Relaxed point defects in SrGa2O4 (Pnma)

Each is one defect in a periodic cell, named by the atoms that it adds and removes. Nearby atoms may have rearranged, and its site needn't be the most stable one. Unless it was free, the lattice is the bulk crystal's, which may come from another functional.

O in place of one Ga atom (Ga31O65Sr16, charge -4, atomic moments summing to 0.9 μB), loosely relaxed in r2SCAN:
112
Lattice="-9.3936 -6.0507 0 9.3936 -6.0507 0 0 -6.0507 10.8253" pbc="T T T"
O -8.345 -6.795 0.14
O 1.042 -9.828 0.179
O 1.056 -6.793 0.17
O 1.047 -3.777 0.195
O 3.899 -9.834 0.799
O -5.403 -6.783 0.821
O 3.951 -6.797 0.766
O 4.022 -3.82 0.767
Ga -0.819 -9.818 1.037
Ga -0.811 -3.861 0.98
Ga -0.744 -6.82 1.12
Ga 8.587 -6.817 1.09
Ga -4.036 -8.298 1.178
Ga 5.285 -8.313 1.179
Ga -4.24 -5.264 1.215
Ga 5.319 -5.289 1.202
O -2.936 -3.851 1.538
O -2.816 -9.789 1.569
Sr -6.986 -8.328 1.629
O -2.779 -6.795 1.611
O 6.514 -6.774 1.561
Sr 2.271 -8.339 1.673
Sr 2.268 -5.299 1.712
O -0.506 -11.269 2.132
O -0.958 -2.444 2.094
Sr 1.875 -11.437 2.296
O -0.235 -8.306 2.302
O -0.246 -5.302 2.285
O -8.792 -7.458 2.655
O -4.842 -8.337 3.074
O 4.494 -8.268 3.082
O -4.917 -5.261 3.121
O 4.492 -5.278 3.089
Sr -2.382 -8.285 3.696
Sr -2.364 -5.235 3.671
Sr -2.123 -11.336 3.844
O 2.077 -9.562 3.803
Sr 6.926 -8.293 3.802
O 1.936 -6.732 3.805
O 1.985 -3.791 3.812
O 2.254 -12.949 4.171
Ga -5.401 -9.827 4.303
Ga 3.94 -9.77 4.313
Ga 0.651 -8.354 4.269
Ga -5.323 -6.811 4.329
Ga 3.961 -6.767 4.296
Ga 0.663 -5.233 4.271
Ga -8.66 -8.111 4.379
O -0.657 -6.741 4.625
O -0.63 -3.759 4.626
O -0.737 -9.618 4.691
O -0.804 -13.029 4.813
O -3.568 -9.845 5.229
O -3.569 -6.775 5.226
O 5.808 -9.8 5.264
O 5.763 -6.76 5.266
O -5.735 -11.326 5.615
O 3.689 -8.264 5.637
O 3.734 -11.253 5.654
O -5.623 -8.382 5.671
O 0.74 -8.255 6.243
O 0.728 -5.262 6.233
O 0.75 -14.39 6.307
O 0.648 -11.309 6.428
Ga -3.925 -11.325 6.528
Ga 5.482 -11.305 6.532
Ga -0.563 -9.843 6.549
Ga -3.884 -8.332 6.539
Ga -0.574 -12.778 6.627
Ga 8.809 -9.789 6.582
Ga 5.469 -8.284 6.561
Ga -0.575 -6.785 6.58
Sr 2.434 -12.814 6.968
O -1.895 -5.269 7.031
O -1.92 -14.375 7.112
O -1.956 -11.321 7.08
Sr -6.938 -9.824 7.129
Sr 2.399 -9.807 7.079
O -1.902 -8.289 7.06
Sr 2.44 -6.777 7.119
O 4.948 -12.84 7.733
O -4.463 -12.841 7.775
O -4.442 -9.834 7.766
O 4.941 -9.801 7.772
O 0.247 -15.871 8.496
O 0.225 -12.874 8.538
O 0.25 -9.794 8.528
O 0.257 -6.774 8.455
Sr -2.313 -12.849 9.134
Sr -2.316 -9.83 9.094
Sr 7.103 -9.82 9.108
Sr -2.301 -6.797 9.095
O 2.784 -14.356 9.18
O -6.605 -11.335 9.177
O 2.784 -11.335 9.168
O 2.802 -8.31 9.223
Ga 4.069 -12.849 9.634
Ga 4.095 -9.833 9.637
Ga 0.758 -14.374 9.7
Ga -5.33 -12.83 9.683
Ga -8.638 -11.337 9.742
Ga 0.772 -11.334 9.669
Ga -5.341 -9.836 9.691
Ga 0.721 -8.284 9.695
O -4.013 -14.351 10.05
O -4.042 -11.339 10.048
O 5.375 -11.346 10.014
O -4.039 -8.322 10.033
O 8.295 -11.34 10.491
O -1.085 -8.313 10.467
O -1.088 -14.354 10.621
O -1.08 -11.366 10.587

Sr in place of one O atom (Ga32O63Sr17, charge +2), relaxed in r2SCAN:
112
Lattice="-9.3936 -6.0507 0 9.3936 -6.0507 0 0 -6.0507 10.8253" pbc="T T T"
O 1.073 -9.823 0.206
O -8.347 -6.827 0.211
O 1.045 -6.793 0.189
O 1.074 -3.794 0.207
O -5.382 -6.878 0.75
O 3.999 -6.75 0.71
O 4.002 -3.804 0.757
O 3.973 -9.848 0.87
Ga 5.465 -8.058 1.044
Ga -0.756 -9.83 1.121
Ga -4.053 -8.387 1.122
Ga -0.769 -6.818 1.128
Ga 8.661 -6.792 1.142
Ga -4.026 -5.491 1.101
Ga 5.301 -5.244 1.147
Ga -0.66 -3.794 1.171
O 6.706 -6.693 1.494
O -2.779 -9.839 1.594
O -2.758 -6.874 1.583
Sr 2.236 -11.386 1.7
Sr -7.092 -8.353 1.668
Sr 2.214 -8.281 1.696
Sr 2.297 -5.309 1.727
O -2.996 -3.784 1.796
O -0.293 -11.362 2.344
O -0.306 -8.302 2.342
O -0.246 -5.298 2.37
O -0.212 -2.269 2.388
Ga 4.515 -9.662 2.801
O 4.791 -7.815 2.893
O -4.887 -8.551 3.015
O -4.844 -5.729 3.041
O 4.431 -5.284 3.086
Sr -2.515 -11.38 3.705
O 1.588 -9.842 3.684
Sr -2.449 -8.338 3.736
O 1.885 -6.826 3.817
Sr -2.404 -5.326 3.769
O 1.916 -3.795 3.814
O 2.015 -12.862 3.873
Sr 7.051 -8.329 3.87
Ga -5.406 -7.18 4.131
Ga 0.429 -11.29 4.216
Ga 0.534 -8.314 4.241
Ga -5.467 -9.955 4.325
Ga -8.727 -8.33 4.27
Ga 0.619 -5.305 4.273
Ga 3.931 -6.835 4.353
O -0.666 -12.836 4.661
O -0.845 -9.844 4.677
O -0.73 -6.817 4.668
O -0.664 -3.801 4.67
Sr 3.447 -10.526 4.953
O -3.654 -9.849 5.276
O 5.771 -6.817 5.304
O -3.808 -6.745 5.303
O 5.804 -9.95 5.383
O -5.769 -11.374 5.627
O -5.777 -8.376 5.597
O 3.604 -8.255 5.681
O 0.714 -14.357 6.224
O 0.789 -11.28 6.183
O 0.646 -8.341 6.22
O 0.687 -5.31 6.235
Ga 5.383 -8.343 6.54
Ga -0.604 -12.857 6.62
Ga -3.941 -11.368 6.569
Ga -0.677 -9.828 6.593
Ga 8.82 -9.815 6.622
Ga -3.962 -8.359 6.578
Ga -0.588 -6.837 6.632
Ga 5.716 -11.373 6.717
O -1.887 -14.388 7.051
Sr 2.39 -12.883 7.141
O -1.879 -11.355 7.07
Sr -6.974 -9.853 7.134
O -1.956 -8.302 7.065
Sr 2.401 -6.78 7.124
O -1.835 -5.331 7.157
Sr 2.248 -9.705 7.41
O 4.824 -9.898 7.732
O -4.47 -12.866 7.792
O 4.905 -12.847 7.763
O -4.475 -9.85 7.782
O 0.264 -15.875 8.499
O 0.242 -12.841 8.496
O 0.237 -6.837 8.528
O 0.165 -9.827 8.563
Sr -2.278 -12.866 9.137
O 2.788 -14.368 9.212
O -6.613 -11.344 9.246
O 2.757 -11.347 9.201
Sr -2.289 -9.845 9.156
Sr 7.154 -9.817 9.165
Sr -2.247 -6.826 9.209
O 2.773 -8.312 9.278
Ga -5.321 -12.886 9.631
Ga 4.056 -12.825 9.623
Ga 0.753 -14.374 9.721
Ga -8.634 -11.336 9.72
Ga 4.112 -9.854 9.653
Ga -5.328 -9.839 9.681
Ga 0.722 -11.356 9.754
Ga 0.712 -8.31 9.773
O -3.989 -14.401 10.001
O -4.015 -11.342 10.042
O 5.414 -11.336 9.997
O -4.011 -8.338 10.016
O -1.016 -17.378 10.627
O -1.047 -14.369 10.636
O -1.1 -11.329 10.711
O -1.094 -8.362 10.738

Sr in place of one O atom (Ga32O63Sr17, charge +4), loosely relaxed in r2SCAN:
112
Lattice="-9.3936 -6.0507 0 9.3936 -6.0507 0 0 -6.0507 10.8253" pbc="T T T"
O 1.041 -6.676 0.13
O 1.044 -3.917 0.122
O 1.089 -9.805 0.16
O -8.304 -6.837 0.159
O 3.963 -6.77 0.629
O 3.962 -3.824 0.628
O 4.004 -9.815 0.785
O -5.389 -6.828 0.784
Ga -0.73 -9.83 1.121
Ga 8.664 -6.812 1.119
Ga 5.307 -5.297 1.12
Ga -0.843 -6.83 1.199
Ga -4.072 -5.297 1.194
Ga -0.846 -3.761 1.196
Ga 5.337 -8.356 1.254
Ga -4.056 -8.289 1.255
O -2.816 -9.84 1.569
O 6.578 -6.804 1.568
Sr 2.286 -11.346 1.693
Sr -7.112 -8.344 1.652
Sr 2.282 -8.299 1.655
O -2.805 -6.809 1.701
O -2.805 -3.783 1.7
Sr 2.21 -5.295 1.984
O -0.224 -11.346 2.308
O -0.227 -8.32 2.324
O -0.277 -5.294 2.327
O -0.227 -2.271 2.322
O -4.938 -8.351 3.049
O 4.456 -8.293 3.049
O 4.448 -5.297 3.036
O -4.929 -5.297 3.064
Sr -2.427 -11.346 3.671
Sr -2.402 -8.332 3.749
Sr 6.991 -8.31 3.746
O 1.925 -12.864 3.79
O 1.925 -9.829 3.79
O 1.89 -6.814 3.831
Sr -2.425 -5.295 3.75
O 1.89 -3.775 3.832
Ga 0.614 -11.346 4.2
Ga -8.773 -8.314 4.219
Ga 0.619 -8.325 4.219
Ga -5.44 -9.842 4.296
Ga 3.956 -9.834 4.254
Ga -5.437 -6.811 4.254
Ga 3.953 -6.804 4.296
Ga 0.564 -5.293 4.314
O -0.685 -12.851 4.573
O -0.686 -9.841 4.573
O -0.694 -6.808 4.616
O -0.695 -3.781 4.616
O -3.63 -9.851 5.232
O 5.759 -9.821 5.239
O -3.636 -6.821 5.239
O 5.764 -6.793 5.231
O -5.765 -11.347 5.578
O 3.663 -11.346 5.592
O -5.751 -8.334 5.555
O 3.643 -8.309 5.556
O 0.669 -14.361 6.194
O 0.684 -11.347 6.178
O 0.669 -8.332 6.194
O 0.669 -5.295 6.243
Ga -0.644 -12.85 6.507
Ga -3.967 -11.348 6.507
Ga 5.493 -11.345 6.492
Ga -0.644 -9.844 6.507
Ga -3.942 -8.345 6.484
Ga 5.455 -8.297 6.484
Ga 8.775 -9.822 6.562
Ga -0.617 -6.822 6.562
Sr 2.392 -12.906 6.924
Sr 2.392 -9.787 6.925
O -1.91 -14.367 7.014
O -1.905 -11.348 7.002
O -1.91 -8.327 7.012
O -1.915 -5.296 7.039
Sr -6.982 -9.837 7.092
Sr 2.412 -6.804 7.09
O 4.924 -12.88 7.733
O 4.925 -9.812 7.734
O -4.487 -12.87 7.759
O -4.489 -9.822 7.759
O 0.271 -15.855 8.495
O 0.263 -12.808 8.491
O 0.258 -9.883 8.487
O 0.271 -6.837 8.493
Sr -2.328 -12.861 9.031
Sr -2.329 -9.831 9.028
Sr 7.256 -9.84 9.128
Sr -2.138 -6.803 9.126
O 2.857 -14.268 9.186
O -6.619 -11.345 9.206
O 2.856 -8.422 9.184
Ga 4.471 -13.227 9.55
Ga 4.469 -9.465 9.551
Ga 0.728 -14.356 9.721
Ga -5.32 -12.775 9.673
Ga -8.612 -11.346 9.711
Ga 0.136 -11.344 9.723
Ga -5.32 -9.914 9.674
Ga 0.73 -8.336 9.717
O 5.32 -11.347 9.897
Sr 2.693 -11.351 9.961
O -4.02 -11.346 10.041
O -3.809 -14.239 10.133
O -3.809 -8.454 10.132
O -1.036 -14.32 10.649
O 8.364 -11.347 10.646
O -1.035 -8.374 10.646
O -1.359 -11.346 10.742

Sr in place of one O atom (Ga32O63Sr17, charge -2), loosely relaxed in r2SCAN:
112
Lattice="-9.3936 -6.0507 0 9.3936 -6.0507 0 0 -6.0507 10.8253" pbc="T T T"
O 1.049 -9.864 0.229
O -8.342 -6.776 0.228
O 1.069 -6.968 0.281
O 1.074 -3.623 0.282
O 3.983 -9.821 0.783
O -5.41 -6.817 0.783
Ga -0.681 -6.804 1.06
O 4.049 -6.775 1.06
Ga -4.118 -5.294 1.136
Ga -0.678 -3.78 1.06
O 4.049 -3.816 1.058
Ga -0.739 -9.834 1.157
Ga -4.115 -8.367 1.154
Ga 5.281 -8.272 1.154
Ga 8.656 -6.802 1.158
Ga 5.361 -5.295 1.182
O -2.814 -6.812 1.558
O -2.813 -3.777 1.557
Sr 2.269 -11.345 1.719
O -2.739 -9.828 1.672
Sr -7.086 -8.295 1.738
Sr 2.306 -8.345 1.737
O 6.656 -6.811 1.674
O -0.222 -5.294 2.322
Sr 2.31 -5.293 2.259
O -0.214 -11.344 2.388
O -0.218 -8.321 2.382
O -0.216 -2.266 2.382
O -4.973 -5.296 3.049
O -4.928 -8.296 3.135
O 4.466 -8.348 3.133
O 4.523 -5.296 3.24
Sr -2.423 -5.295 3.582
Sr -2.395 -11.347 3.736
Sr -2.401 -8.311 3.667
Sr 6.994 -8.331 3.667
O 1.908 -12.846 3.842
O 1.907 -9.846 3.841
O 1.894 -6.842 3.94
O 1.895 -3.749 3.943
Ga 0.613 -11.346 4.272
Ga 3.963 -9.854 4.305
Ga -8.793 -8.312 4.252
Ga 0.597 -8.33 4.25
Ga -5.429 -6.789 4.309
Ga 0.488 -5.297 4.344
Ga -5.363 -9.8 4.366
Ga 4.031 -6.843 4.363
O -0.702 -12.86 4.626
O -0.703 -9.833 4.626
O -0.729 -6.793 4.623
O -0.728 -3.8 4.624
O 5.794 -9.863 5.084
O -3.599 -6.78 5.084
O -3.577 -9.829 5.236
O 5.817 -6.813 5.234
O -5.706 -11.347 5.641
O 3.663 -11.347 5.628
O -5.708 -8.3 5.634
O 3.684 -8.343 5.63
O 0.679 -14.4 6.183
O 0.628 -11.346 6.244
O 0.679 -8.293 6.181
O 0.681 -5.297 6.228
Ga 5.596 -11.345 6.4
Ga -3.86 -8.333 6.462
Ga 5.532 -8.309 6.458
Ga -0.695 -12.907 6.564
Ga -3.941 -11.346 6.586
Ga -0.696 -9.788 6.564
Ga 8.77 -9.835 6.605
Ga -0.623 -6.809 6.603
O -1.927 -14.392 6.938
O -1.925 -8.301 6.938
O -1.857 -5.295 6.995
Sr 2.353 -12.876 7.102
O -1.954 -11.347 7.054
Sr -6.999 -9.856 7.058
Sr 2.351 -9.82 7.096
Sr 2.396 -6.788 7.056
O 5.293 -12.873 7.566
O 5.284 -9.815 7.565
O -4.461 -12.876 7.735
O -4.462 -9.814 7.736
O -0.067 -13.11 8.404
O -0.065 -9.584 8.404
O 0.185 -15.937 8.495
O 0.19 -6.758 8.494
O 2.589 -14.642 9.092
Ga 0.482 -11.347 9.107
O 2.596 -8.048 9.092
Sr -2.378 -12.882 9.175
Ga 4.303 -12.899 9.212
O -6.646 -11.344 9.2
Sr -2.378 -9.81 9.175
Ga 4.289 -9.775 9.212
Sr 7.21 -9.841 9.169
Sr -2.173 -6.805 9.168
Ga -5.419 -12.854 9.644
Ga -5.42 -9.826 9.644
Ga 0.748 -14.426 9.725
Ga -8.626 -11.347 9.722
Ga 0.754 -8.268 9.726
O -4.032 -14.379 10.019
O -4.082 -11.344 10.013
O -4.031 -8.31 10.019
O 5.584 -11.353 10.118
Sr 2.689 -11.35 10.538
O -1.044 -11.345 10.573
O -1.04 -17.396 10.7
O -1.088 -14.39 10.69
O -1.085 -8.302 10.691

Sr in place of one O atom (Ga32O63Sr17, charge +3, atomic moments summing to 0.7 μB), loosely relaxed in r2SCAN:
112
Lattice="-9.3936 -6.0507 0 9.3936 -6.0507 0 0 -6.0507 10.8253" pbc="T T T"
O 1.06 -9.825 0.197
O 1.043 -6.793 0.183
O 1.081 -3.795 0.201
O 1.031 -0.781 0.205
O 4.002 -6.754 0.728
O -5.361 -6.866 0.761
O 4.011 -3.805 0.779
O 3.977 -9.864 0.927
Ga -3.98 -5.518 1.044
Ga -0.764 -9.829 1.12
Ga -4.046 -8.396 1.13
Ga 5.424 -8.061 1.053
Ga -0.761 -6.818 1.127
Ga 8.641 -6.8 1.148
Ga 5.308 -5.248 1.168
Ga -0.629 -3.794 1.172
O -2.778 -9.843 1.612
O -2.758 -6.876 1.609
O 6.672 -6.729 1.569
Sr 2.216 -11.399 1.655
Sr -7.083 -8.35 1.663
Sr 2.22 -8.276 1.679
Sr 2.302 -5.313 1.724
O -3.016 -3.808 1.841
O -0.29 -11.364 2.339
O -0.302 -8.302 2.337
O -0.233 -5.294 2.37
O -0.204 -2.269 2.39
Ga 4.62 -9.789 2.765
O 4.643 -7.96 2.937
O -4.884 -8.511 3.023
O -4.894 -5.62 3.057
O 4.446 -5.317 3.093
O 1.64 -9.824 3.627
Sr -2.495 -11.371 3.727
Sr -2.442 -8.331 3.748
O 1.891 -6.817 3.812
Sr -2.358 -5.349 3.784
O 1.927 -3.789 3.811
O 2.031 -12.842 3.864
Sr 7.053 -8.299 3.867
Ga 0.458 -11.284 4.195
Ga 0.548 -8.307 4.227
Ga -5.426 -7.158 4.155
Ga -5.463 -9.952 4.322
Ga -8.719 -8.327 4.27
Ga 0.635 -5.301 4.278
Ga 3.902 -6.834 4.373
O -0.645 -12.827 4.656
O -0.806 -9.836 4.653
O -0.714 -6.821 4.663
O -0.657 -3.79 4.663
Sr 3.396 -10.46 4.989
O 5.766 -9.94 5.317
O -3.656 -9.845 5.271
O 5.756 -6.816 5.29
O -3.835 -6.724 5.281
O -5.775 -11.366 5.632
O -5.78 -8.375 5.611
O 3.591 -8.248 5.701
O 0.716 -14.353 6.225
O 0.849 -11.258 6.154
O 0.661 -8.345 6.216
O 0.687 -5.308 6.237
Ga 5.383 -8.338 6.531
Ga -0.6 -12.861 6.609
Ga -3.95 -11.364 6.563
Ga -0.654 -9.829 6.569
Ga 8.82 -9.814 6.618
Ga -3.969 -8.36 6.578
Ga -0.585 -6.843 6.623
Ga 5.711 -11.362 6.694
O -1.899 -14.392 7.03
O -1.857 -11.353 7.043
O -1.953 -8.304 7.041
Sr -6.981 -9.847 7.136
Sr 2.398 -6.77 7.141
O -1.84 -5.327 7.131
Sr 2.39 -12.889 7.162
Sr 2.25 -9.691 7.453
O 4.831 -9.902 7.71
O -4.465 -12.865 7.789
O 4.91 -12.847 7.756
O -4.479 -9.851 7.781
O 0.253 -15.877 8.498
O 0.24 -12.836 8.487
O 0.227 -6.838 8.526
O 0.159 -9.826 8.568
Sr -2.271 -12.865 9.116
Sr -2.285 -9.845 9.135
O 2.791 -14.371 9.229
O 2.765 -11.343 9.216
Sr 7.149 -9.826 9.16
Sr -2.258 -6.831 9.193
O -6.609 -11.338 9.266
O 2.78 -8.309 9.307
Ga -5.322 -12.891 9.628
Ga 4.055 -12.821 9.627
Ga 0.741 -14.374 9.719
Ga -8.656 -11.335 9.719
Ga 4.119 -9.858 9.672
Ga -5.329 -9.837 9.666
Ga 0.711 -11.36 9.756
Ga 0.692 -8.306 9.783
O -3.986 -14.402 10.004
O -4.014 -11.33 10.017
O 5.413 -11.343 10.013
O -4.022 -8.352 10.026
O -1.059 -14.364 10.635
O 8.35 -11.341 10.639
O -1.116 -11.325 10.721
O -1.117 -8.369 10.752

Sr in place of one O atom (Ga32O63Sr17, charge -1, atomic moments summing to 0.8 μB), loosely relaxed in r2SCAN:
112
Lattice="-9.3936 -6.0507 0 9.3936 -6.0507 0 0 -6.0507 10.8253" pbc="T T T"
O 1.068 -9.86 0.214
O -8.324 -6.783 0.214
O 1.065 -6.981 0.285
O 1.063 -3.609 0.288
O 3.994 -9.814 0.775
O -5.399 -6.823 0.777
O 4.044 -6.767 0.985
O 4.044 -3.814 0.975
Ga -0.691 -6.81 1.065
Ga -4.109 -5.292 1.135
Ga -0.693 -3.778 1.066
Ga -0.736 -9.834 1.153
Ga -4.099 -8.355 1.169
Ga 5.291 -8.277 1.16
Ga 8.658 -6.801 1.153
Ga 5.361 -5.292 1.19
O -2.803 -6.806 1.565
O -2.805 -3.778 1.563
Sr 2.277 -11.344 1.712
O -2.754 -9.828 1.671
Sr -7.087 -8.288 1.738
Sr 2.308 -8.349 1.736
O 6.639 -6.808 1.668
O -0.224 -5.295 2.317
Sr 2.324 -5.292 2.276
O -0.213 -11.344 2.377
O -0.22 -8.327 2.38
O -0.221 -2.26 2.38
O -4.966 -5.295 3.049
O -4.926 -8.308 3.118
O 4.469 -8.334 3.119
O 4.525 -5.293 3.217
Sr -2.427 -5.295 3.596
Sr -2.396 -11.346 3.734
Sr -2.399 -8.31 3.675
Sr 6.992 -8.331 3.675
O 1.91 -12.844 3.833
O 1.911 -9.846 3.832
O 1.893 -6.845 3.936
O 1.893 -3.745 3.939
Ga -8.792 -8.306 4.247
Ga 0.601 -8.335 4.248
Ga 0.618 -11.345 4.272
Ga 3.955 -9.85 4.302
Ga -5.437 -6.792 4.304
Ga 0.486 -5.298 4.336
Ga -5.367 -9.802 4.37
Ga 4.027 -6.841 4.367
O -0.703 -12.856 4.625
O -0.702 -9.836 4.624
O -0.73 -6.794 4.619
O -0.73 -3.8 4.618
O 5.784 -9.859 5.113
O -3.61 -6.783 5.106
O -3.583 -9.83 5.242
O 5.81 -6.815 5.242
O -5.717 -11.349 5.634
O 3.658 -11.347 5.62
O -5.714 -8.302 5.624
O 3.678 -8.342 5.623
O 0.674 -14.395 6.179
O 0.632 -11.346 6.246
O 0.68 -8.302 6.18
O 0.677 -5.299 6.227
Ga 5.57 -11.347 6.414
Ga -3.875 -8.327 6.472
Ga 5.515 -8.318 6.474
Ga -0.704 -12.909 6.56
Ga -3.944 -11.348 6.583
Ga -0.701 -9.787 6.56
Ga 8.773 -9.836 6.587
Ga -0.62 -6.815 6.589
O -1.94 -14.408 6.943
O -1.937 -8.29 6.941
O -1.866 -5.297 7.005
Sr 2.365 -12.874 7.102
O -1.957 -11.347 7.056
Sr -6.998 -9.844 7.063
Sr 2.372 -9.826 7.108
Sr 2.398 -6.803 7.067
O 5.209 -12.869 7.594
O 5.186 -9.826 7.603
O -4.47 -12.879 7.742
O -4.471 -9.815 7.741
O -0.075 -13.121 8.399
O -0.076 -9.573 8.401
O 0.222 -15.93 8.491
O 0.224 -6.771 8.493
O 2.662 -14.538 9.109
Ga 0.425 -11.347 9.052
Sr 7.238 -9.828 9.135
O 2.675 -8.173 9.117
Sr -2.162 -6.808 9.141
Sr -2.372 -12.879 9.178
O -6.639 -11.351 9.193
Sr -2.375 -9.806 9.179
Ga 4.34 -12.856 9.296
Ga 4.355 -9.819 9.324
Ga -5.397 -12.86 9.641
Ga -5.401 -9.829 9.638
Ga 0.754 -14.42 9.725
Ga -8.618 -11.349 9.724
Ga 0.752 -8.278 9.728
O -4.017 -14.399 10.025
O -4.072 -11.344 10.014
O -4.027 -8.281 10.018
O 5.589 -11.331 10.1
O -1.044 -11.345 10.574
Sr 2.581 -11.349 10.553
O -1.033 -17.395 10.688
O -1.084 -14.398 10.687
O -1.085 -8.292 10.689

Sr in place of one Ga atom (Ga31O64Sr17, charge -1), relaxed in r2SCAN:
112
Lattice="-9.3936 -6.0507 0 9.3936 -6.0507 0 0 -6.0507 10.8253" pbc="T T T"
O 1.056 -9.829 0.153
O -8.338 -6.807 0.155
O 1.044 -6.79 0.179
O 1.044 -3.797 0.181
O 4.008 -9.823 0.786
O -5.387 -6.811 0.786
O 4.014 -6.781 0.786
O 4.012 -3.803 0.787
Ga -0.783 -9.837 1.08
Ga -0.755 -6.806 1.121
Ga 8.611 -6.795 1.083
Ga -0.755 -3.78 1.122
Ga -4.073 -8.335 1.178
Ga 5.322 -8.302 1.18
Ga -4.081 -5.295 1.178
Ga 5.326 -5.293 1.19
Sr 2.291 -11.343 1.605
O -2.789 -9.834 1.606
Sr -7.098 -8.355 1.628
Sr 2.297 -8.279 1.626
O -2.792 -6.802 1.609
O 6.605 -6.801 1.608
O -2.792 -3.784 1.61
Sr 2.277 -5.294 1.703
O -0.332 -11.341 2.191
O -0.241 -8.312 2.321
O -0.25 -5.293 2.33
O -0.242 -2.273 2.322
O -4.86 -8.368 3.06
O 4.534 -8.27 3.061
O -4.935 -5.294 3.06
O 4.489 -5.294 3.086
O 2.108 -9.498 3.648
O -7.287 -7.14 3.649
Sr -2.413 -8.304 3.716
Sr 6.981 -8.333 3.718
Sr -2.411 -5.294 3.718
Sr -2.336 -11.345 3.765
O 1.917 -6.747 3.792
O 1.916 -3.84 3.792
Ga -8.768 -8.373 4.231
Ga 0.627 -8.267 4.228
Ga -5.44 -6.864 4.25
Sr 0.901 -11.345 4.288
Ga -5.433 -9.844 4.293
Ga 3.956 -9.773 4.251
Ga 3.96 -6.794 4.295
Ga 0.631 -5.293 4.254
O -0.686 -6.779 4.628
O -0.687 -3.811 4.629
O -0.762 -13.015 4.703
O -0.761 -9.674 4.703
O 5.733 -9.851 5.227
O -3.623 -9.834 5.243
O -3.661 -6.789 5.227
O 5.77 -6.805 5.244
O 3.511 -11.345 5.522
O -5.745 -11.344 5.602
O -5.736 -8.34 5.607
O 3.657 -8.298 5.607
O 0.722 -14.394 6.22
O 0.724 -8.295 6.219
O 0.703 -5.294 6.222
Ga -3.935 -11.345 6.539
O 0.604 -11.344 6.546
Ga 5.411 -11.347 6.509
Ga -3.949 -8.328 6.528
Ga 5.444 -8.312 6.528
Ga -0.638 -12.875 6.619
Ga -0.637 -9.813 6.62
Ga 8.79 -9.837 6.588
Ga -0.603 -6.805 6.588
O -1.914 -5.295 7.019
O -1.925 -14.391 7.064
Sr 2.405 -12.874 7.149
O -1.973 -11.344 7.073
Sr -6.968 -9.84 7.104
O -1.925 -8.298 7.064
Sr 2.426 -6.798 7.104
Sr 2.405 -9.815 7.15
O 4.911 -12.845 7.733
O 4.91 -9.845 7.733
O -4.471 -12.862 7.762
O -4.47 -9.825 7.762
O 0.235 -15.883 8.479
O 0.197 -12.909 8.547
O 0.197 -9.778 8.549
O 0.234 -6.808 8.479
Sr 7.097 -9.831 9.107
Sr -2.297 -6.806 9.108
O 2.79 -14.364 9.22
Sr -2.301 -12.86 9.155
O -6.607 -11.343 9.211
O 2.778 -11.343 9.208
Sr -2.3 -9.828 9.156
O 2.789 -8.322 9.221
Ga 0.729 -14.379 9.713
Ga -5.313 -12.858 9.651
Ga 4.084 -12.843 9.66
Ga -8.671 -11.346 9.678
Ga 0.717 -11.344 9.704
Ga -5.313 -9.823 9.652
Ga 4.084 -9.84 9.661
Ga 0.728 -8.309 9.717
O -4.013 -14.379 10.037
O -4.015 -11.343 10.04
O 5.388 -11.343 10.027
O -4.012 -8.306 10.039
O 8.312 -11.344 10.545
O -1.084 -14.38 10.649
O -1.088 -11.344 10.65
O -1.085 -8.307 10.651
